Relaxed point defects in HfZrSeS5 (Pm)

Each is one defect in a periodic cell, named by the atoms that it adds and removes. Nearby atoms may have rearranged, and its site needn't be the most stable one. Unless it was free, the lattice is the bulk crystal's, which may come from another functional.

Hf in place of one S atom (Hf7S29Se6Zr6, charge +2), loosely relaxed in r2SCAN+rVV10:
48
Lattice="3.9629 0 9.0917 10.2614 0 -0.1079 0 10.9079 0" pbc="T T T"
Hf 10.253 3.74 -0.098
Hf 10.253 10.819 -0.095
Hf 5.104 7.271 0.146
Hf 10.277 7.277 0.06
Hf 5.089 0.065 0.275
Hf 5.083 3.568 0.273
S 6.406 1.815 1.497
S 10.087 1.824 1.58
S 9.24 5.43 1.578
S 9.243 9.125 1.581
S 3.595 1.82 1.748
S 1.06 5.407 1.663
S 4.098 5.471 1.75
S 6.176 5.455 1.675
S 1.061 9.15 1.665
S 6.181 9.078 1.673
S 4.103 9.075 1.753
Hf 1.773 1.813 3.252
Se 5.484 3.655 4.634
Se 10.447 3.66 4.617
Se 5.484 10.9 4.634
Se 10.454 10.888 4.616
Se 5.446 7.279 4.703
Se 10.482 7.27 4.685
S 2.524 0.024 4.919
S 2.524 3.6 4.92
S 7.688 0.015 5.011
S 7.69 3.613 5.013
S 2.454 7.265 5.018
S 7.667 7.268 4.98
Zr 6.517 1.819 6.458
Zr 11.61 1.819 6.475
Zr 6.551 5.462 6.462
Zr 11.618 5.5 6.47
Zr 11.616 9.042 6.47
Zr 6.55 9.084 6.462
S 3.944 5.531 7.344
S 3.939 9.024 7.347
S 3.935 1.82 7.352
S 9.038 1.814 7.445
S 9.092 5.403 7.449
S 9.093 9.136 7.447
S 6.477 0.011 8.345
S 11.658 0.028 8.284
S 6.478 3.627 8.346
S 11.661 3.606 8.282
S 6.511 7.274 8.342
S 11.641 7.271 8.315

Hf in place of one S atom (Hf7S29Se6Zr6, charge +4), relaxed in r2SCAN+rVV10:
48
Lattice="3.9629 0 9.0917 10.2614 0 -0.1079 0 10.9079 0" pbc="T T T"
Hf 0.03 3.795 0.028
Hf 0.037 10.758 0.032
Hf 10.312 7.274 0.108
Hf 5.068 3.695 0.164
Hf 5.11 7.273 0.176
Hf 5.074 10.85 0.166
S 10.318 1.823 1.607
S 9.275 5.424 1.628
S 9.279 9.128 1.629
S 3.835 1.822 1.697
S 1.098 5.416 1.705
S 4.098 5.466 1.75
S 6.181 5.452 1.676
S 1.101 9.14 1.713
S 4.098 9.085 1.749
S 6.181 9.081 1.682
S 5.911 1.813 1.823
Hf 1.781 1.804 3.365
Se 10.481 0.042 4.683
Se 10.486 3.61 4.676
Se 5.484 3.667 4.67
Se 5.444 7.282 4.712
Se 10.512 7.282 4.723
Se 5.482 10.893 4.674
S 7.697 0.036 5.025
S 2.572 0.056 5.007
S 2.575 3.551 5.002
S 7.699 3.591 5.026
S 2.488 7.258 5.047
S 7.669 7.267 4.954
Zr 6.522 1.818 6.49
Zr 6.561 5.476 6.454
Zr 11.648 5.523 6.497
Zr 11.648 9.011 6.502
Zr 6.562 9.069 6.455
Zr 11.628 1.816 6.632
S 3.95 1.819 7.443
S 3.962 5.548 7.365
S 9.113 5.456 7.407
S 3.961 9.003 7.37
S 9.115 9.084 7.408
S 9.067 1.816 7.48
S 6.533 7.274 8.349
S 6.502 3.651 8.357
S 11.662 3.657 8.372
S 11.662 7.269 8.351
S 6.504 10.895 8.357
S 11.66 10.887 8.371

Hf in place of one S atom (Hf7S29Se6Zr6, charge +6), loosely relaxed in r2SCAN+rVV10:
48
Lattice="3.9629 0 9.0917 10.2614 0 -0.1079 0 10.9079 0" pbc="T T T"
Hf 10.155 3.753 0.222
Hf 10.343 7.328 0.202
Hf 5.233 10.829 0.232
Hf 10.342 10.903 0.158
Hf 5.441 3.76 0.341
Hf 5.226 7.321 0.285
S 1.202 1.939 1.614
S 9.299 9.144 1.712
S 6.273 1.774 1.779
S 9.388 1.82 1.751
S 1.148 5.45 1.785
S 9.321 5.542 1.791
S 6.351 5.571 1.816
S 4.209 9.125 1.842
S 6.304 9.105 1.787
S 1.124 9.159 1.824
S 4.159 1.904 1.869
S 4.255 5.448 1.857
Hf 3.926 1.938 4.427
Se 5.663 3.904 4.577
Se 10.553 0.08 4.7
Se 5.587 10.76 4.678
Se 10.437 3.681 4.782
Se 10.597 7.323 4.753
Se 5.472 7.354 4.829
S 2.439 3.786 4.983
S 2.536 10.887 5.045
S 2.563 7.299 5.136
S 7.717 7.3 5.065
S 7.778 10.899 5.123
S 7.699 3.57 5.418
Zr 11.677 5.561 6.541
Zr 11.71 9.067 6.548
Zr 6.629 1.623 6.63
Zr 11.584 1.853 6.569
Zr 6.602 5.645 6.574
Zr 6.614 9.033 6.666
S 4.113 1.939 7.363
S 4.113 5.434 7.533
S 4.041 9.118 7.516
S 9.174 9.088 7.494
S 9.042 1.903 7.637
S 9.085 5.449 7.569
S 11.726 0.064 8.364
S 11.728 3.69 8.399
S 11.723 7.301 8.408
S 6.606 7.276 8.525
S 6.615 10.904 8.506

Hf in place of one S atom (Hf7S29Se6Zr6, charge -2), loosely relaxed in r2SCAN+rVV10:
48
Lattice="3.9629 0 9.0917 10.2614 0 -0.1079 0 10.9079 0" pbc="T T T"
Hf 10.272 3.596 0.144
Hf 10.273 7.313 0.148
Hf 10.156 0 0.205
Hf 5.257 3.56 0.215
Hf 5.26 7.35 0.214
Hf 5.387 0 0.327
S 8.856 1.849 1.538
S 8.858 9.058 1.538
S 6.728 1.848 1.564
S 6.724 9.06 1.568
S 1.12 1.802 1.733
S 9.265 5.449 1.694
S 6.346 5.455 1.667
S 1.12 9.111 1.733
S 4.17 1.717 1.803
S 1.078 5.454 1.755
S 4.278 5.455 1.778
S 4.167 9.193 1.801
Hf 2.5 0.004 2.654
Se 10.521 0.01 4.614
Se 10.628 3.639 4.655
Se 10.621 7.279 4.655
Se 5.546 3.565 4.803
Se 5.539 7.343 4.812
S 7.015 0.002 5.023
S 2.611 3.682 4.962
S 2.604 7.215 4.955
S 7.757 3.632 5.107
S 7.752 7.276 5.105
Se 3.41 10.895 5.075
Zr 11.838 1.74 6.238
Zr 11.838 9.17 6.232
Zr 11.738 5.456 6.433
Zr 6.653 1.794 6.626
Zr 6.622 5.454 6.598
Zr 6.646 9.116 6.625
S 4.068 1.826 7.514
S 9.187 1.767 7.456
S 4.035 5.455 7.52
S 9.184 5.453 7.504
S 4.066 9.078 7.515
S 9.183 9.142 7.456
S 11.754 0 8.161
S 11.732 3.599 8.196
S 11.73 7.315 8.195
S 6.587 0.002 8.486
S 6.614 3.662 8.476
S 6.615 7.247 8.476

Hf in place of one S atom (Hf7S29Se6Zr6, charge -4), loosely relaxed in r2SCAN+rVV10:
48
Lattice="3.9629 0 9.0917 10.2614 0 -0.1079 0 10.9079 0" pbc="T T T"
Hf 10.234 3.725 -0.054
Hf 10.243 7.278 0.034
Hf 10.241 10.831 -0.045
Hf 5.159 7.271 0.083
Hf 5.115 0.137 0.377
Hf 5.116 3.496 0.371
S 6.533 1.818 1.544
S 10.193 1.826 1.604
S 9.233 5.451 1.607
S 9.239 9.104 1.617
S 1.048 5.433 1.677
S 6.201 5.479 1.697
S 1.053 9.102 1.685
S 6.208 9.063 1.689
S 3.548 1.806 1.767
S 4.126 5.493 1.763
S 4.133 9.035 1.768
Hf 1.767 1.819 3.511
Se 10.366 0.093 4.693
Se 10.362 3.544 4.702
Se 5.456 7.273 4.731
Se 10.519 7.274 4.68
Se 5.268 0.002 4.834
Se 5.267 3.635 4.839
S 2.815 0.052 4.992
S 2.812 3.587 4.993
S 7.663 3.64 5.014
S 2.485 7.273 4.993
S 7.682 7.271 5.026
S 7.663 10.903 5.019
Zr 11.686 5.285 6.318
Zr 11.684 9.265 6.321
Zr 6.513 1.817 6.417
Zr 11.704 1.823 6.431
Zr 6.551 5.381 6.469
Zr 6.546 9.16 6.468
S 3.976 1.817 7.443
S 3.984 5.508 7.382
S 3.976 9.028 7.389
S 9.054 1.812 7.539
S 9.096 5.349 7.501
S 9.097 9.192 7.5
S 11.658 7.273 8.177
S 11.695 3.661 8.329
S 6.528 7.276 8.343
S 11.702 10.889 8.328
S 6.478 0.025 8.389
S 6.483 3.614 8.389

Hf in place of one S atom (Hf7S29Se6Zr6, charge +3, atomic moments summing to 0.6 μB), loosely relaxed in r2SCAN+rVV10:
48
Lattice="3.9629 0 9.0917 10.2614 0 -0.1079 0 10.9079 0" pbc="T T T"
Hf 10.261 3.778 -0.074
Hf 10.267 10.775 -0.068
Hf 10.296 7.276 0.113
Hf 5.073 3.686 0.164
Hf 5.115 7.273 0.177
Hf 5.078 10.858 0.165
S 10.341 1.825 1.583
S 9.262 5.422 1.632
S 9.266 9.131 1.635
S 3.85 1.822 1.713
S 1.083 5.418 1.7
S 6.177 5.45 1.683
S 1.086 9.134 1.708
S 4.096 9.084 1.75
S 6.178 9.084 1.686
S 5.944 1.813 1.798
S 4.095 5.468 1.75
Hf 1.802 1.81 3.41
Se 10.504 3.671 4.642
Se 10.501 10.871 4.643
Se 5.484 3.669 4.681
Se 5.437 7.281 4.709
Se 10.521 7.272 4.741
Se 5.483 10.882 4.681
S 7.698 0.027 5.022
S 2.569 3.641 4.99
S 7.699 3.603 5.027
S 7.664 7.272 4.95
S 2.566 10.883 4.987
S 2.482 7.265 5.072
Zr 6.529 1.815 6.493
Zr 11.642 1.815 6.505
Zr 6.562 5.484 6.462
Zr 11.653 5.5 6.532
Zr 11.652 9.041 6.532
Zr 6.563 9.065 6.465
S 3.947 1.818 7.416
S 3.971 5.544 7.381
S 9.108 5.457 7.417
S 3.969 9.008 7.385
S 9.11 9.084 7.417
S 9.07 1.816 7.464
S 11.66 0.012 8.381
S 11.659 3.619 8.38
S 6.497 3.651 8.354
S 6.531 7.275 8.36
S 11.661 7.269 8.371
S 6.499 10.895 8.358

Hf in place of one S atom (Hf7S29Se6Zr6, charge +1, atomic moments summing to 0.6 μB), loosely relaxed in r2SCAN+rVV10:
48
Lattice="3.9629 0 9.0917 10.2614 0 -0.1079 0 10.9079 0" pbc="T T T"
Hf 10.233 3.733 -0.104
Hf 10.236 10.822 -0.098
Hf 10.268 7.276 0.049
Hf 5.118 7.271 0.139
Hf 5.113 0.093 0.308
Hf 5.108 3.541 0.307
S 6.448 1.816 1.518
S 10.068 1.822 1.576
S 9.236 5.434 1.573
S 9.238 9.117 1.577
S 3.537 1.815 1.72
S 1.053 5.403 1.654
S 6.186 5.463 1.679
S 1.054 9.144 1.659
S 6.189 9.073 1.679
S 4.109 5.47 1.755
S 4.113 9.075 1.757
Hf 1.747 1.815 3.26
Se 10.449 3.675 4.608
Se 10.447 10.862 4.608
Se 5.478 3.657 4.655
Se 5.447 7.276 4.712
Se 10.487 7.269 4.689
Se 5.476 10.899 4.655
S 2.507 -0.001 4.878
S 2.502 3.634 4.884
S 7.686 0.021 5.017
S 7.686 3.617 5.014
S 2.452 7.272 5.011
S 7.67 7.271 4.985
Zr 11.618 1.817 6.429
Zr 6.52 1.821 6.472
Zr 6.556 5.461 6.473
Zr 11.625 5.474 6.461
Zr 6.554 9.086 6.471
Zr 11.622 9.071 6.464
S 3.935 1.818 7.34
S 3.954 5.525 7.34
S 3.949 9.024 7.344
S 9.049 1.815 7.458
S 9.093 5.393 7.462
S 9.094 9.147 7.461
S 6.476 0.012 8.347
S 11.667 0.012 8.289
S 6.477 3.629 8.349
S 11.667 3.624 8.288
S 6.515 7.276 8.348
S 11.645 7.27 8.304

Hf in place of one S atom (Hf7S29Se6Zr6, charge +5, atomic moments summing to 0.7 μB), loosely relaxed in r2SCAN+rVV10:
48
Lattice="3.9629 0 9.0917 10.2614 0 -0.1079 0 10.9079 0" pbc="T T T"
Hf 10.34 0.001 0.154
Hf 10.153 3.738 0.209
Hf 10.341 7.33 0.194
Hf 5.228 10.85 0.235
Hf 5.443 3.741 0.345
Hf 5.231 7.318 0.278
S 1.199 1.934 1.616
S 9.301 9.144 1.711
S 6.292 1.773 1.792
S 9.385 1.819 1.753
S 1.147 5.446 1.776
S 4.252 5.45 1.846
S 9.321 5.539 1.779
S 6.347 5.568 1.821
S 4.21 9.123 1.833
S 6.303 9.11 1.78
S 1.125 9.157 1.82
S 4.178 1.9 1.899
Hf 3.993 1.912 4.506
Se 5.615 3.931 4.647
Se 10.607 7.314 4.745
Se 5.52 10.716 4.716
Se 10.501 0.061 4.767
Se 10.442 3.669 4.812
Se 5.48 7.348 4.843
S 2.465 3.771 4.96
S 2.507 10.896 4.996
S 7.75 0.005 5.096
S 2.573 7.303 5.13
S 7.726 7.314 5.072
S 7.714 3.596 5.388
Zr 11.593 1.852 6.54
Zr 11.694 5.542 6.519
Zr 11.712 9.083 6.531
Zr 6.626 1.651 6.571
Zr 6.617 5.64 6.57
Zr 6.616 9.055 6.66
S 4.101 1.923 7.387
S 4.117 5.436 7.539
S 4.04 9.12 7.516
S 9.175 9.097 7.5
S 9.042 1.919 7.645
S 9.098 5.443 7.574
S 11.726 0.063 8.36
S 11.732 3.684 8.392
S 11.727 7.297 8.393
S 6.61 0.024 8.487
S 6.608 7.282 8.519

Hf in place of one S atom (Hf7S29Se6Zr6, charge -1, atomic moments summing to 0.7 μB), loosely relaxed in r2SCAN+rVV10:
48
Lattice="3.9629 0 9.0917 10.2614 0 -0.1079 0 10.9079 0" pbc="T T T"
Hf 10.297 3.601 0.125
Hf 10.297 7.305 0.128
Hf 5.319 3.595 0.213
Hf 5.319 7.317 0.214
Hf 10.16 10.906 0.231
Hf 5.495 0.001 0.332
S 8.9 1.866 1.544
S 8.9 9.043 1.546
S 6.793 1.868 1.581
S 6.792 9.041 1.583
S 1.161 1.819 1.745
S 6.376 5.454 1.708
S 9.282 5.454 1.667
S 1.161 9.092 1.739
S 4.274 1.791 1.765
S 1.093 5.451 1.753
S 4.303 5.457 1.764
S 4.272 9.118 1.77
Hf 2.679 0.002 2.206
Se 10.61 3.635 4.658
Se 10.605 7.278 4.657
Se 5.533 3.577 4.826
Se 5.528 7.327 4.834
Se 2.961 10.906 4.85
Se 10.355 0.003 4.858
S 2.592 3.659 4.978
S 2.586 7.247 4.973
S 6.642 0 5.058
S 7.749 3.607 5.102
S 7.744 7.304 5.103
Zr 11.762 1.792 6.324
Zr 11.76 9.118 6.322
Zr 11.741 5.456 6.403
Zr 6.628 5.452 6.589
Zr 6.645 1.831 6.658
Zr 6.638 9.077 6.661
S 4.069 1.783 7.494
S 9.201 1.764 7.476
S 4.049 5.454 7.502
S 9.201 5.453 7.483
S 4.067 9.123 7.496
S 9.198 9.144 7.478
S 11.783 0.002 8.202
S 11.751 3.634 8.218
S 11.749 7.278 8.218
S 6.63 0.002 8.549
S 6.63 3.676 8.486
S 6.631 7.231 8.487

Hf in place of one S atom (Hf7S29Se6Zr6, charge -3, atomic moments summing to 0.6 μB), loosely relaxed in r2SCAN+rVV10:
48
Lattice="3.9629 0 9.0917 10.2614 0 -0.1079 0 10.9079 0" pbc="T T T"
Hf 10.268 3.585 0.14
Hf 10.269 7.329 0.147
Hf 10.155 0.001 0.226
Hf 5.257 3.549 0.216
Hf 5.259 7.362 0.213
Hf 5.38 10.906 0.341
S 8.853 1.854 1.547
S 8.851 9.056 1.549
S 6.727 1.849 1.576
S 6.722 9.059 1.579
S 1.124 1.816 1.727
S 1.072 5.452 1.747
S 6.342 5.454 1.665
S 9.262 5.451 1.687
S 1.118 9.101 1.733
S 4.161 1.72 1.804
S 4.275 5.455 1.771
S 4.153 9.18 1.793
Hf 2.493 0.002 2.65
Se 10.526 0.004 4.586
Se 10.633 3.623 4.657
Se 10.625 7.284 4.659
Se 5.545 3.557 4.806
Se 5.541 7.346 4.811
S 7.024 0.004 5.012
S 2.612 3.687 4.957
S 2.604 7.226 4.956
Se 3.433 10.9 5.049
S 7.757 3.632 5.101
S 7.753 7.281 5.101
Zr 11.849 1.713 6.237
Zr 11.843 9.198 6.237
Zr 11.74 5.452 6.433
Zr 6.655 1.787 6.633
Zr 6.622 5.453 6.6
Zr 6.646 9.122 6.629
S 4.071 1.81 7.517
S 9.185 1.759 7.462
S 9.184 5.45 7.508
S 4.035 5.455 7.523
S 4.068 9.092 7.517
S 9.184 9.147 7.459
S 11.749 0.004 8.176
S 11.733 3.595 8.194
S 11.727 7.321 8.19
S 6.59 0.001 8.487
S 6.616 3.663 8.472
S 6.616 7.251 8.472

Zr in place of one Se atom (Hf6S30Se5Zr7, charge +2), loosely relaxed in r2SCAN+rVV10:
48
Lattice="3.9629 0 9.0917 10.2614 0 -0.1079 0 10.9079 0" pbc="T T T"
Hf 10.292 0.002 0.101
Hf 0.073 3.684 0.135
Hf 0.069 7.226 0.134
Hf 5.163 3.643 0.181
Hf 5.161 7.26 0.182
Hf 5.174 10.906 0.188
S 9.338 5.457 1.645
S 4.114 1.822 1.704
S 6.193 1.819 1.743
S 9.178 1.871 1.658
S 6.218 5.447 1.712
S 1.15 5.461 1.686
S 4.138 5.454 1.737
S 4.116 9.091 1.707
S 6.195 9.072 1.74
S 9.181 9.051 1.661
S 1.018 1.806 1.902
S 1.02 9.108 1.896
Zr 9.914 0.008 3.299
Se 10.563 3.552 4.718
Se 10.563 7.339 4.724
Se 5.465 3.628 4.754
Se 5.465 7.289 4.752
Se 5.398 0.005 4.883
S 7.95 10.904 4.866
S 11.914 10.897 4.858
S 7.696 3.661 4.975
S 7.695 7.247 4.973
S 2.535 3.597 5.066
S 2.537 7.297 5.069
Zr 6.637 1.803 6.449
Zr 11.679 5.449 6.436
Zr 6.637 9.108 6.448
Zr 6.582 5.457 6.494
Zr 11.72 1.883 6.579
Zr 11.717 9.005 6.584
S 9.18 1.807 7.421
S 4.002 5.456 7.425
S 9.139 5.45 7.427
S 9.177 9.094 7.421
S 4.021 1.786 7.459
S 4.015 9.126 7.46
S 6.606 0.001 8.361
S 6.56 3.606 8.36
S 11.713 3.699 8.373
S 11.71 7.195 8.378
S 6.56 7.306 8.36
S 11.716 10.904 8.377

Zr in place of one Se atom (Hf6S30Se5Zr7, charge +4), loosely relaxed in r2SCAN+rVV10:
48
Lattice="3.9629 0 9.0917 10.2614 0 -0.1079 0 10.9079 0" pbc="T T T"
Hf 0.03 0.001 0.028
Hf 0.07 3.742 0.132
Hf 0.072 7.179 0.138
Hf 5.157 3.651 0.208
Hf 5.156 7.252 0.206
Hf 5.166 10.904 0.193
S 4.136 1.819 1.746
S 6.218 1.805 1.711
S 9.192 1.811 1.694
S 1.148 5.441 1.704
S 6.218 5.442 1.729
S 9.322 5.48 1.656
S 4.129 9.102 1.739
S 6.211 9.073 1.718
S 9.179 9.166 1.71
S 1.059 1.675 1.815
S 4.136 5.459 1.762
S 1.046 9.207 1.825
Zr 10.07 0.033 3.342
Se 5.666 0.001 4.661
Se 10.526 3.504 4.692
Se 10.535 7.361 4.708
Se 5.453 3.625 4.77
Se 5.456 7.285 4.772
S 7.877 0.001 4.938
S 11.932 10.902 4.877
S 7.685 3.645 4.988
S 7.688 7.257 4.988
S 2.497 3.593 5.065
S 2.509 7.295 5.072
Zr 11.64 5.449 6.424
Zr 6.62 1.843 6.495
Zr 6.586 5.453 6.489
Zr 6.626 9.064 6.494
Zr 11.666 1.932 6.618
Zr 11.672 8.96 6.618
S 4.008 1.848 7.435
S 9.154 1.815 7.432
S 9.13 5.449 7.437
S 3.991 5.459 7.412
S 4.004 9.061 7.432
S 9.156 9.086 7.431
S 6.578 10.907 8.346
S 11.707 10.903 8.344
S 6.546 3.624 8.392
S 11.712 3.718 8.394
S 11.712 7.177 8.398
S 6.548 7.285 8.391

Zr in place of one Se atom (Hf6S30Se5Zr7, charge -2), loosely relaxed in r2SCAN+rVV10:
48
Lattice="3.9629 0 9.0917 10.2614 0 -0.1079 0 10.9079 0" pbc="T T T"
Hf 10.323 3.656 0.061
Hf 10.268 10.839 0.119
Hf 5.15 3.636 0.152
Hf 5.143 7.328 0.214
Hf 5.158 10.868 0.202
Hf 10.314 7.44 0.252
S 8.865 9.092 1.578
S 4.107 1.825 1.704
S 6.182 1.826 1.727
S 4.111 5.444 1.722
S 6.189 5.446 1.71
S 9.333 5.439 1.695
S 1.139 5.457 1.738
S 4.05 9.104 1.695
S 6.256 9.089 1.684
S 1.373 9.183 1.72
S 9.231 1.792 1.763
S 1.054 1.755 1.881
Zr 10.071 10.642 3.189
Se 10.576 3.615 4.71
Se 5.432 3.652 4.75
Se 5.443 7.277 4.744
Se 10.566 7.39 4.711
Se 5.212 0 4.928
S 7.668 3.677 4.948
S 7.673 7.206 4.936
S 8.275 10.844 4.933
S 12.041 10.878 4.892
S 2.54 3.645 5.1
S 2.524 7.277 5.089
Zr 6.625 1.715 6.318
Zr 6.642 9.179 6.335
Zr 11.696 1.87 6.537
Zr 6.548 5.471 6.54
Zr 11.674 5.467 6.504
Zr 11.715 9.029 6.599
S 9.165 1.81 7.426
S 9.126 5.461 7.44
S 9.166 9.087 7.423
S 3.98 1.807 7.479
S 3.993 5.512 7.548
S 3.996 9.061 7.471
S 6.605 0.021 8.284
S 6.552 3.566 8.321
S 6.577 7.34 8.313
S 11.672 0.036 8.361
S 11.707 3.676 8.396
S 11.675 7.225 8.401

Zr in place of one Se atom (Hf6S30Se5Zr7, charge -4), loosely relaxed in r2SCAN+rVV10:
48
Lattice="3.9629 0 9.0917 10.2614 0 -0.1079 0 10.9079 0" pbc="T T T"
Hf 10.268 10.898 0.109
Hf 5.185 0.004 0.246
Hf 5.168 3.576 0.208
Hf 5.163 7.338 0.21
Hf 10.31 3.458 0.297
Hf 10.309 7.443 0.301
S 8.867 1.753 1.611
S 8.866 9.149 1.605
S 1.349 1.652 1.745
S 4.072 1.809 1.701
S 6.274 1.821 1.708
S 4.116 5.456 1.727
S 6.192 5.451 1.731
S 4.067 9.1 1.701
S 6.272 9.091 1.704
S 1.35 9.244 1.742
S 1.143 5.449 1.811
S 9.335 5.454 1.764
Zr 10.028 10.904 3.081
Se 10.613 3.591 4.726
Se 10.62 7.325 4.738
Se 5.46 3.642 4.767
Se 5.461 7.256 4.769
S 8.227 0.013 4.894
S 11.875 10.901 4.902
Se 5.167 0 4.973
S 7.692 3.707 4.973
S 7.693 7.212 4.976
S 2.57 3.64 5.103
S 2.577 7.272 5.11
Zr 6.658 1.711 6.332
Zr 6.655 9.198 6.335
Zr 11.724 5.45 6.546
Zr 11.737 1.888 6.589
Zr 6.558 5.452 6.598
Zr 11.743 9.009 6.603
S 9.196 1.8 7.429
S 9.191 9.104 7.426
S 4.008 1.83 7.5
S 9.147 5.452 7.478
S 4.017 9.056 7.499
S 4.016 5.45 7.667
S 6.645 0.005 8.26
S 11.684 0.006 8.345
S 6.589 3.547 8.335
S 6.591 7.358 8.333
S 11.709 3.686 8.427
S 11.697 7.235 8.436

Zr in place of one Se atom (Hf6S30Se5Zr7, charge +3, atomic moments summing to 0.6 μB), loosely relaxed in r2SCAN+rVV10:
48
Lattice="3.9629 0 9.0917 10.2614 0 -0.1079 0 10.9079 0" pbc="T T T"
Hf 10.292 0.002 0.053
Hf 0.069 3.717 0.124
Hf 0.066 7.199 0.129
Hf 5.162 3.655 0.196
Hf 5.162 7.249 0.196
Hf 5.174 10.906 0.188
S 9.325 5.462 1.648
S 4.119 1.819 1.712
S 6.199 1.818 1.737
S 9.186 1.867 1.661
S 6.221 5.446 1.728
S 1.143 5.453 1.695
S 4.118 9.095 1.711
S 6.199 9.071 1.737
S 9.186 9.064 1.666
S 4.14 5.456 1.76
S 1.037 1.774 1.864
S 1.035 9.134 1.863
Zr 9.999 0.014 3.29
Se 5.594 0.001 4.732
Se 10.545 3.542 4.71
Se 10.551 7.347 4.719
Se 5.457 3.631 4.757
Se 5.459 7.283 4.758
S 7.839 0 4.92
S 11.928 10.899 4.868
S 7.689 3.651 4.983
S 7.691 7.252 4.981
S 2.518 3.594 5.062
S 2.526 7.299 5.065
Zr 11.662 5.45 6.425
Zr 6.621 1.855 6.502
Zr 6.584 5.455 6.49
Zr 6.626 9.053 6.501
Zr 11.699 1.911 6.596
Zr 11.705 8.982 6.6
S 4.014 1.813 7.444
S 9.167 1.815 7.429
S 9.135 5.45 7.43
S 3.996 5.458 7.409
S 4.014 9.097 7.444
S 9.169 9.086 7.428
S 6.588 0 8.352
S 6.556 3.633 8.387
S 11.708 3.711 8.378
S 11.706 7.185 8.383
S 6.557 7.277 8.387
S 11.715 10.904 8.363

Zr in place of one Se atom (Hf6S30Se5Zr7, charge +1, atomic moments summing to 0.6 μB), loosely relaxed in r2SCAN+rVV10:
48
Lattice="3.9629 0 9.0917 10.2614 0 -0.1079 0 10.9079 0" pbc="T T T"
Hf 0.071 3.671 0.144
Hf 10.294 10.907 0.093
Hf 5.16 -0.001 0.181
Hf 5.148 3.638 0.172
Hf 0.069 7.239 0.152
Hf 5.147 7.266 0.172
S 4.105 1.822 1.701
S 6.183 1.819 1.738
S 9.214 1.856 1.699
S 6.199 5.446 1.706
S 1.151 5.454 1.692
S 4.119 5.455 1.723
S 9.34 5.453 1.654
S 4.108 9.09 1.705
S 6.186 9.075 1.732
S 9.223 9.051 1.698
S 1.055 1.803 1.871
S 1.063 9.107 1.86
Zr 10 10.907 3.344
Se 5.445 3.638 4.74
Se 10.562 3.561 4.719
Se 5.446 7.279 4.74
Se 10.562 7.35 4.733
Se 5.237 0.003 4.933
S 8.184 -0.001 4.946
S 7.675 3.663 4.947
S 7.676 7.243 4.945
S 12.014 10.905 4.877
S 2.529 3.606 5.084
S 2.531 7.292 5.086
Zr 6.616 1.75 6.366
Zr 6.62 9.161 6.365
Zr 11.674 5.449 6.457
Zr 6.57 5.456 6.495
Zr 11.704 1.873 6.582
Zr 11.708 9.022 6.592
S 9.168 1.811 7.427
S 9.132 5.449 7.422
S 3.995 5.456 7.441
S 9.168 9.09 7.428
S 3.996 1.798 7.467
S 3.999 9.104 7.469
S 6.592 0.002 8.335
S 6.553 3.586 8.326
S 6.556 7.325 8.326
S 11.702 0 8.395
S 11.706 3.697 8.386
S 11.7 7.208 8.391

Zr in place of one Se atom (Hf6S30Se5Zr7, charge -1, atomic moments summing to 0.6 μB), loosely relaxed in r2SCAN+rVV10:
48
Lattice="3.9629 0 9.0917 10.2614 0 -0.1079 0 10.9079 0" pbc="T T T"
Hf 10.326 3.697 0.048
Hf 10.281 10.828 0.101
Hf 5.15 3.635 0.158
Hf 5.141 7.319 0.209
Hf 5.156 10.865 0.205
Hf 10.32 7.427 0.256
S 8.853 9.108 1.555
S 4.109 1.823 1.704
S 6.186 1.823 1.727
S 9.216 1.776 1.746
S 4.115 5.442 1.72
S 6.193 5.447 1.707
S 9.333 5.444 1.706
S 1.144 5.457 1.742
S 4.06 9.097 1.703
S 6.24 9.083 1.69
S 1.374 9.193 1.721
S 1.049 1.752 1.869
Zr 10.035 10.635 3.191
Se 10.582 3.599 4.729
Se 5.448 7.284 4.742
Se 10.561 7.388 4.72
Se 5.442 3.647 4.751
Se 5.215 0.014 4.941
S 7.676 7.206 4.948
S 8.233 10.821 4.908
S 12.002 10.889 4.883
S 7.677 3.667 4.957
S 2.55 3.636 5.108
S 2.526 7.291 5.092
Zr 6.63 1.721 6.334
Zr 6.641 9.175 6.341
Zr 6.557 5.467 6.533
Zr 11.679 5.469 6.492
Zr 11.71 1.864 6.554
Zr 11.71 9.043 6.595
S 9.174 1.808 7.421
S 9.13 5.458 7.437
S 9.168 9.089 7.421
S 3.988 1.81 7.5
S 3.996 5.526 7.536
S 3.997 9.07 7.47
S 6.613 0.013 8.29
S 6.551 3.57 8.325
S 6.572 7.339 8.316
S 11.681 0.028 8.36
S 11.709 3.687 8.392
S 11.68 7.22 8.39

Zr in place of one S atom (Hf6S29Se6Zr7, charge +2), loosely relaxed in r2SCAN+rVV10:
48
Lattice="3.9629 0 9.0917 10.2614 0 -0.1079 0 10.9079 0" pbc="T T T"
Hf 10.239 3.753 -0.059
Hf 10.241 10.805 -0.054
Hf 10.285 7.276 0.113
Hf 5.086 3.659 0.169
Hf 5.127 7.271 0.175
Hf 5.089 10.885 0.17
S 10.245 1.826 1.593
S 9.251 5.426 1.634
S 9.256 9.126 1.637
S 3.897 1.823 1.742
S 6.053 1.813 1.73
S 1.07 5.412 1.704
S 6.179 5.442 1.686
S 4.097 5.467 1.743
S 1.074 9.141 1.708
S 4.099 9.083 1.742
S 6.18 9.091 1.687
Zr 1.844 1.812 3.399
Se 10.526 3.694 4.624
Se 10.529 10.839 4.621
Se 5.472 3.664 4.689
Se 5.43 7.275 4.732
Se 10.526 7.266 4.747
Se 5.474 10.885 4.69
S 7.687 0.021 5.015
S 7.687 3.617 5.015
S 2.549 3.697 5.003
S 7.658 7.272 4.969
S 2.551 10.833 5
S 2.477 7.267 5.083
Zr 11.658 1.814 6.422
Zr 6.53 1.82 6.488
Zr 6.556 5.472 6.478
Zr 11.654 5.477 6.536
Zr 6.557 9.075 6.479
Zr 11.653 9.068 6.534
S 3.95 1.819 7.398
S 9.069 1.816 7.442
S 9.104 5.447 7.425
S 3.973 5.537 7.397
S 3.97 9.015 7.401
S 9.106 9.094 7.426
S 6.496 0.003 8.367
S 11.658 0.036 8.371
S 6.496 3.638 8.367
S 11.658 3.593 8.367
S 6.531 7.274 8.366
S 11.662 7.269 8.373
